Relaxed crystal structures

CsCr2OS2 (P4/mmm), relaxed in r2SCAN:
{"group": "P4/mmm", "cell": {"a": 3.974, "c": 7.535}, "sites": [["Cs", "1b", 0, 0, 0.5], ["Cr", "2f", 0, 0.5, 0], ["S", "2h", 0.5, 0.5, 0.2074], ["O", "1a", 0, 0, 0]]}

CsCr2OS2 (Pmma), relaxed in r2SCAN:
{"group": "Pmma", "cell": {"a": 5.615, "b": 7.529, "c": 5.633}, "sites": [["Cs", "2f", 0.25, 0.5, 0.2573], ["Cr", "2a", 0, 0, 0], ["Cr", "2c", 0, 0, 0.5], ["S", "4k", 0.25, 0.208, 0.7687], ["O", "2e", 0.25, 0, 0.2494]]}

BaCr2OS2 (P4/mmm), relaxed in r2SCAN:
{"group": "P4/mmm", "cell": {"a": 4.001, "c": 6.854}, "sites": [["Ba", "1b", 0, 0, 0.5], ["Cr", "2f", 0, 0.5, 0], ["S", "2h", 0.5, 0.5, 0.2475], ["O", "1a", 0, 0, 0]]}

CsCr2NS2 (Pmm2), relaxed in r2SCAN:
{"group": "Pmm2", "cell": {"a": 3.812, "b": 7.472, "c": 4.081}, "sites": [["Cs", "1a", 0, 0, 0], ["Cr", "1b", 0, 0.5, 0.4778], ["Cr", "1d", 0.5, 0.5, 0.9389], ["N", "1b", 0, 0.5, 0.0016], ["S", "2h", 0.5, 0.2902, 0.4991]]}

CsCr3OS4 (C2/m), relaxed in r2SCAN:
{"group": "C2/m", "cell": {"a": 12.787, "b": 3.797, "c": 8.022, "beta": 103.17}, "sites": [["Cs", "2d", 0, 0.5, 0.5], ["Cr", "2a", 0, 0, 0], ["Cr", "4i", 0.3391, 0, 0.9395], ["S", "4i", 0.8522, 0, 0.1467], ["S", "4i", 0.1463, 0, 0.246], ["O", "2b", 0, 0.5, 0]]}

CsCr3OS3 (Cmmm), relaxed in r2SCAN:
{"group": "Cmmm", "cell": {"a": 16.508, "b": 5.504, "c": 7.744}, "sites": [["Cs", "4h", 0.3462, 0, 0.5], ["Cr", "4e", 0.25, 0.25, 0], ["Cr", "8p", 0.0806, 0.2453, 0], ["S", "4l", 0, 0.5, 0.1973], ["S", "8o", 0.1638, 0, 0.1992], ["O", "4g", 0.3314, 0, 0]]}

Mn3CrS4 (C2/c), relaxed in r2SCAN:
{"group": "C2/c", "cell": {"a": 7.245, "b": 12.376, "c": 6.003, "beta": 92.89}, "sites": [["Cr", "4a", 0, 0, 0], ["Mn", "4b", 0, 0.5, 0], ["Mn", "4c", 0.25, 0.25, 0], ["Mn", "4d", 0.25, 0.25, 0.5], ["S", "4e", 0, 0.1608, 0.25], ["S", "4e", 0, 0.6678, 0.25], ["S", "8f", 0.2503, 0.4171, 0.2625]]}

ZnMn3CrS5 (C2), relaxed in r2SCAN:
{"group": "C2", "cell": {"a": 19.364, "b": 5.626, "c": 7.671, "beta": 96.71}, "sites": [["Zn", "2a", 0, 0.0018, 0], ["Zn", "2b", 0, 0, 0.5], ["Cr", "4c", 0.0987, 0.5006, 0.3024], ["Mn", "4c", 0.0982, 0.5011, 0.7993], ["Mn", "4c", 0.1974, -0.0036, 0.108], ["Mn", "4c", 0.2016, -0.0029, 0.61], ["S", "4c", 1.0009, 0.2396, 0.248], ["S", "4c", 0.0953, 0.751, 0.0531], ["S", "4c", 0.0998, 0.7593, 0.5494], ["S", "4c", 0.1982, 0.2491, 0.3604], ["S", "4c", 0.1996, 0.2543, 0.8581]]}

ZnMn4S5 (Imm2), relaxed in r2SCAN:
{"group": "Imm2", "cell": {"a": 3.911, "b": 19.535, "c": 5.49}, "sites": [["Zn", "2a", 0, 0, 0], ["Mn", "4d", 0, 0.1987, 0.0015], ["Mn", "4d", 0, 0.4009, 0.0024], ["S", "2b", 0, 0.5, 0.2613], ["S", "4d", 0, 0.0977, 0.2461], ["S", "4d", 0, 0.2998, 0.2487]]}
